Relaxed surfaces of GdAgTi2O6 (Pmc21)

Miller indices refer to the conventional cell with roughly a = 7.7 Å, b = 5.4 Å, c = 5.5 Å. A slab's termination, or an adsorbate's site, needn't be the most stable one. Unless it was free, the lattice is the bulk crystal's, which may come from another functional.

A (100) slab (4 Ag, 4 Gd, 24 O and 8 Ti atoms), relaxed in r2SCAN:
40
Lattice="5.3657 0 0 0 5.4724 0 0 0 30.8647" pbc="T T F"
O 1.831 0.058 7.64
Ag 3.998 0.105 7.711
Ti 1.391 0.078 9.286
O 5.121 1.158 9.336
O 0.169 3.913 9.39
Ti 4.161 2.794 9.74
O 2.547 1.513 10.038
O 2.854 4.215 10.016
Gd 3.971 0.239 11.506
O 4.531 2.604 11.513
Gd 1.46 3.024 11.511
O 0.887 5.33 11.598
O 2.509 1.507 13.014
O 2.914 4.221 13.008
Ti 1.276 0.108 13.459
O 5.078 1.076 13.622
Ti 4.06 2.825 13.676
O 0.282 3.777 13.654
O 1.693 0.106 15.407
Ag 1.346 2.678 15.437
Ag 4.02 5.415 15.429
O 3.674 2.842 15.46
Ti 1.306 0.089 17.191
O 5.084 1.04 17.213
O 0.288 3.812 17.245
Ti 4.09 2.844 17.408
O 2.453 1.484 17.858
O 2.857 4.243 17.853
O 4.479 2.593 19.268
Gd 3.906 0.288 19.356
Gd 1.395 2.975 19.361
O 0.835 5.34 19.354
O 2.819 4.249 20.828
O 2.512 1.478 20.851
Ti 1.205 0.057 21.126
O 5.199 1.178 21.478
O 0.245 3.895 21.531
Ti 3.975 2.814 21.581
Ag 1.367 2.838 23.155
O 3.534 2.794 23.227

A (100) slab (4 Ag, 4 Gd, 24 O and 8 Ti atoms), relaxed in r2SCAN with the first 18 atoms held:
40
Lattice="5.3657 0 0 0 5.4724 0 0 0 29.069" pbc="T T F"
Gd 3.98 0.294 11.561
O 4.461 2.603 11.561
Gd 1.386 3.03 11.561
O 0.905 5.339 11.561
O 2.48 1.514 13.056
O 2.885 4.251 13.056
Ti 1.303 0.116 13.571
O 5.089 1.068 13.637
Ti 4.063 2.853 13.571
O 0.277 3.804 13.637
O 1.677 0.099 15.432
Ag 1.348 2.688 15.432
O 3.689 2.835 15.432
Ag 4.018 5.424 15.432
O 5.089 1.068 17.228
O 0.277 3.804 17.228
Ti 1.303 0.116 17.293
Ti 4.063 2.853 17.293
O 1.733 0.237 7.714
Ag 1.406 2.58 7.728
O 3.632 2.974 7.714
Ag 3.961 5.318 7.724
Ti 1.339 0.062 9.445
O 5.046 1.03 9.439
Ti 4.026 2.798 9.445
O 0.32 3.766 9.439
O 2.484 1.527 10.103
O 2.882 4.263 10.104
O 2.497 1.497 17.936
O 2.866 4.235 17.927
Gd 3.921 0.265 19.37
O 4.507 2.627 19.378
Gd 1.443 3 19.357
O 0.849 5.346 19.377
O 2.494 1.491 20.915
O 2.841 4.225 20.904
Ti 1.212 0.078 21.19
Ti 4.146 2.816 21.199
O 5.105 1.129 21.509
O 0.236 3.866 21.542

A (210) slab (8 Ag, 8 Gd, 48 O and 16 Ti atoms), relaxed in r2SCAN:
80
Lattice="5.4724 0 0 0 13.2327 0 0 0 27.8402" pbc="T T F"
O 5.245 9.43 7.197
O 0.163 3.405 7.261
Ag 3.918 10.928 7.555
O 2.723 12.428 8.219
Gd 0.365 5.398 8.376
Ti 0.042 2.291 8.607
O 1.536 7.518 8.622
Ti 0.071 8.626 8.694
O 2.535 5.043 8.782
O 4.341 7.172 8.901
O 1.528 1.629 9.415
O 4.141 1.362 9.503
O 5.283 3.713 9.768
Ti 2.728 13.172 9.768
Ti 2.816 6.599 9.873
Ag 2.665 10.057 9.889
Gd 2.93 3.337 10.234
O 0.12 9.77 10.17
O 1.037 12.454 10.519
O 0.996 5.888 10.724
O 3.79 11.987 10.815
O 3.76 5.463 11.078
O 2.816 8.143 11.226
Ti 0.048 11.233 11.431
Gd 0.242 1.231 11.649
Ag 5.363 7.822 11.555
Ti 0.018 4.666 11.715
O 2.567 0.947 11.878
O 1.42 3.351 11.931
O 4.213 3.028 12.159
O 1.503 10.509 12.546
O 4.218 10.176 12.778
Ti 2.792 8.953 12.908
O 5.307 12.621 12.901
Ag 2.606 5.737 13.104
Gd 3.001 12.25 13.177
Ti 2.775 2.301 13.257
O 0.047 5.419 13.372
O 1.042 8.091 13.586
O 1.007 1.585 13.938
O 3.743 7.648 13.902
O 3.779 1.143 14.254
O 2.783 3.815 14.469
Ti 0.039 6.933 14.583
Ag 5.341 3.497 14.736
Gd 0.265 10.217 14.663
Ti 0.056 0.281 14.933
O 2.57 9.845 14.939
O 1.482 12.29 15.062
O 4.239 11.958 15.294
O 1.476 6.206 15.681
O 4.156 5.883 15.91
O 5.303 8.287 15.962
Ti 2.754 4.568 16.126
Gd 2.978 8.004 16.191
Ag 2.627 1.412 16.285
Ti 2.784 11.234 16.408
O 0.08 1.09 16.614
O 1.024 3.77 16.762
O 1.053 10.479 17.025
O 3.732 3.346 17.117
O 3.773 10.012 17.321
Gd 0.194 5.897 17.606
O 2.856 12.697 17.67
Ti 0.079 2.636 17.968
Ag 5.401 12.409 17.952
O 2.546 5.521 18.072
Ti 5.464 9.294 18.072
O 1.405 7.872 18.336
O 4.264 7.605 18.425
O 1.604 2.062 18.939
Ti 2.807 0.608 19.146
O 5.27 4.192 19.059
O 4.271 1.716 19.218
Ti 2.778 6.943 19.233
Gd 3.1 3.836 19.464
O 5.459 10.039 19.621
Ag 1.182 11.538 20.285
O 2.899 5.83 20.579
O 2.508 13.036 20.642

A (010) slab (4 Ag, 4 Gd, 24 O and 8 Ti atoms), relaxed in r2SCAN:
40
Lattice="5.4724 0 0 0 7.7423 0 0 0 25.7062" pbc="T T F"
O 4.431 1.737 7.923
O 4.431 6.006 7.923
Ag 0.094 3.871 8.356
O 2.591 3.871 8.427
Gd 0.196 0 8.828
Ti 3.002 2.077 8.908
Ti 3.002 5.665 8.908
O 2.524 0 8.996
O 1.044 2.02 9.851
O 1.044 5.722 9.851
O 3.762 2.102 10.541
O 3.762 5.64 10.541
O 5.253 0 11.016
Ti 0.133 2.017 11.423
Ti 0.133 5.725 11.423
Gd 2.98 0 11.56
Ag 2.614 3.871 11.576
O 0.111 3.871 11.803
O 1.472 1.454 12.629
O 1.472 6.288 12.629
O 4.208 1.454 13.077
O 4.208 6.288 13.077
O 2.847 3.871 13.903
Gd 0.244 0 14.147
Ag 5.35 3.871 14.13
Ti 2.87 2.017 14.284
Ti 2.87 5.725 14.284
O 2.517 0 14.69
O 1.027 2.102 15.165
O 1.027 5.64 15.165
O 3.781 2.02 15.855
O 3.781 5.722 15.855
O 5.261 0 16.71
Ti 0.267 2.078 16.799
Ti 0.267 5.665 16.799
Gd 2.933 0 16.878
O 5.328 3.871 17.28
Ag 2.831 3.871 17.35
O 1.696 1.737 17.783
O 1.696 6.006 17.783

A (001) slab (8 Ag, 8 Gd, 48 O and 16 Ti atoms), relaxed in r2SCAN with the first 32 atoms held:
80
Lattice="7.7423 0 0 0 10.7313 0 0 0 26.3248" pbc="T T F"
O 0 4.461 11.515
O 0 9.827 11.515
Ag 3.871 1.348 11.6
Ag 3.871 6.714 11.6
O 3.871 3.689 11.747
O 3.871 9.054 11.747
Ti 2.01 4.063 11.764
Ti 5.732 4.063 11.764
Ti 2.01 9.428 11.764
Ti 5.732 9.428 11.764
Gd 0 1.386 11.942
Gd 0 6.751 11.942
O 2.075 0.277 12.716
O 5.667 0.277 12.716
O 2.075 5.643 12.716
O 5.667 5.643 12.716
O 1.495 2.885 13.162
O 6.248 2.885 13.162
O 1.495 8.251 13.162
O 6.248 8.251 13.162
O 0 0.905 14.251
Ag 3.871 4.018 14.336
O 0 6.27 14.251
Ag 3.871 9.383 14.336
Ti 2.01 1.303 14.501
Ti 5.732 1.303 14.501
O 3.871 1.677 14.483
Ti 2.01 6.669 14.501
Ti 5.732 6.669 14.501
O 3.871 7.043 14.483
Gd 0 3.98 14.678
Gd 0 9.346 14.678
O 6.488 2.63 7.778
O 1.254 7.995 7.778
O 0.815 0.722 8.088
O 6.928 6.087 8.088
O 3.787 1.816 8.452
O 3.955 7.182 8.452
Ti 5.604 1.608 8.868
Ag 3.665 4.033 8.913
Ti 2.138 6.973 8.868
Ag 4.078 9.399 8.913
Ti 2.101 1.279 9.092
Gd 7.52 4.093 9.096
Ti 5.641 6.645 9.092
Gd 0.223 9.458 9.096
O 1.793 5.187 9.274
O 5.949 10.553 9.274
O 5.522 5.056 9.986
O 2.22 10.421 9.986
O 1.416 2.538 10.274
O 6.327 7.904 10.274
O 6.174 2.467 10.407
O 1.568 7.833 10.407
O 5.608 5.016 15.306
O 2.056 5.061 15.332
O 2.134 10.382 15.306
O 5.687 10.427 15.332
O 1.47 2.395 15.835
O 6.272 7.761 15.835
O 6.251 2.424 15.913
O 1.492 7.789 15.913
O 7.638 4.432 16.881
O 0.104 9.798 16.881
Ti 5.546 4.194 17.002
Ti 2.196 9.56 17.002
O 3.808 3.657 17.237
O 3.934 9.022 17.237
Ti 1.869 4.11 17.423
Ti 5.873 9.475 17.423
Gd 0.143 1.32 17.542
Gd 7.599 6.685 17.542
Ag 4.031 1.519 17.947
Ag 3.712 6.885 17.947
O 2.116 0.204 18.061
O 5.626 5.57 18.061
O 5.918 0.381 18.201
O 1.825 5.747 18.201
O 1.324 2.911 18.56
O 6.418 8.276 18.56

A (111) slab (6 Ag, 6 Gd, 36 O and 12 Ti atoms), relaxed in r2SCAN with the first 24 atoms held:
60
Lattice="7.664 0 0 3.7566 8.6384 0 0 0 25.3527" pbc="T T F"
O 4.922 1.667 10.717
O 7.087 3.296 10.795
Ag 4.883 7.448 11.132
Ag 8.725 7.452 11.124
O 2.643 3.019 11.354
O 8.772 5.157 11.713
O 2.673 0.412 11.944
O 4.922 4.346 12.043
Ti 3.1 4.869 12.147
Ti 6.986 4.893 12.098
O 7.16 0.945 12.174
O 3.349 6.661 12.722
Gd 5.238 2.189 13.031
Gd 1.344 2.161 13.088
O 6.711 6.449 13.152
O 8.772 8.376 13.306
O 7.16 3.625 13.5
Ti 6.986 8.23 13.749
O 2.673 4.132 13.785
Ti 10.764 8.205 13.798
O 3.33 1.596 14.229
O 4.922 8.606 14.151
Ag 8.791 5.749 14.566
Ag 4.968 5.753 14.558
O 3.372 7.202 7.287
Ag 4.985 0.776 7.807
O 5.851 5.43 7.945
Ag 4.949 8.457 7.971
O 8.658 5.821 8.471
O 6.47 2.194 8.579
Ti 6.936 6.483 8.785
Ti 10.335 6.679 8.766
O 3.249 2.639 8.866
O 7.015 8.41 8.927
Gd 5.125 3.879 9.504
Gd 9.066 3.762 9.604
O 10.341 8.173 9.811
O 1.12 1.405 9.851
O 3.289 5.299 9.904
Ti 6.961 1.417 10.192
Ti 3.148 1.346 10.258
O 6.479 5.896 10.432
O 6.547 1.204 14.884
O 5.002 3.411 15.211
O 10.459 7.183 15.379
O 1.168 2.656 15.467
Ti 6.918 3.123 15.665
Ti 3.179 3.197 15.702
O 7.096 7.96 15.682
O 7.263 4.966 16.075
Gd 1.306 0.655 16.427
Gd 5.272 0.602 16.718
O 3.003 4.772 16.712
O 3.26 1.827 16.947
Ti 7.064 6.53 16.868
Ti 3.265 6.616 17.062
O 6.645 2.372 17.199
O 5.174 6.73 17.166
O 10.936 8.372 17.642
O 8.597 7.02 17.653

A (100) slab (8 Ag, 8 Gd, 48 O and 16 Ti atoms), relaxed in r2SCAN:
80
Lattice="5.4724 0 0 0 10.7313 0 0 0 30.8647" pbc="T T F"
Ag 5.409 6.825 7.631
O 3.003 7.019 7.636
O 0.267 9.078 7.636
Ag 2.673 9.272 7.629
O 1.062 5.589 9.322
Ti 2.836 6.66 9.314
Ti 0.1 9.437 9.314
O 3.798 10.508 9.322
O 1.112 0.316 9.461
O 3.848 5.05 9.461
Ti 2.772 1.235 9.762
Ti 0.035 4.13 9.762
O 4.226 2.499 10.019
O 1.49 2.866 10.019
O 4.265 7.883 10.012
O 1.529 8.214 10.012
O 2.649 0.86 11.533
Gd 0.234 1.372 11.534
Gd 2.97 3.994 11.534
O 5.385 4.506 11.533
Gd 0.3 6.858 11.477
Gd 3.036 9.239 11.477
O 2.581 6.25 11.589
O 5.318 9.847 11.589
O 4.222 2.502 13.011
O 1.486 2.864 13.011
O 4.247 7.836 13.023
O 1.511 8.261 13.023
Ti 2.845 6.63 13.482
Ti 0.109 9.466 13.482
O 1.08 0.298 13.626
O 3.816 5.067 13.626
Ti 2.836 1.325 13.659
Ti 0.099 4.041 13.659
O 1.06 5.616 13.656
O 3.797 10.481 13.656
Ag 5.419 6.707 15.404
O 2.84 7.062 15.41
O 0.103 9.035 15.411
Ag 2.683 9.39 15.404
Ag 5.419 1.341 15.461
O 2.84 1.697 15.454
O 0.103 3.669 15.454
Ag 2.683 4.025 15.461
O 1.06 0.251 17.209
O 3.797 5.115 17.208
O 1.08 5.664 17.239
Ti 2.836 6.691 17.205
Ti 0.099 9.406 17.206
O 3.816 10.433 17.239
Ti 2.845 1.265 17.383
Ti 0.109 4.101 17.383
O 4.247 2.471 17.841
O 1.511 2.895 17.841
O 4.222 7.868 17.853
O 1.486 8.229 17.853
O 2.581 0.884 19.276
O 5.318 4.481 19.276
O 2.649 6.225 19.332
Gd 0.234 6.737 19.331
Gd 2.97 9.36 19.331
O 5.385 9.871 19.332
Gd 0.3 1.492 19.388
Gd 3.036 3.873 19.388
O 4.226 7.865 20.846
O 1.49 8.232 20.846
O 4.265 2.517 20.853
O 1.529 2.848 20.853
Ti 2.772 6.601 21.103
Ti 0.035 9.496 21.103
O 1.112 5.682 21.404
O 3.848 10.415 21.404
O 1.062 0.223 21.543
O 3.798 5.142 21.543
Ti 2.836 1.295 21.551
Ti 0.1 4.071 21.551
Ag 5.409 1.459 23.234
O 3.003 1.654 23.229
O 0.267 3.712 23.229
Ag 2.673 3.907 23.235
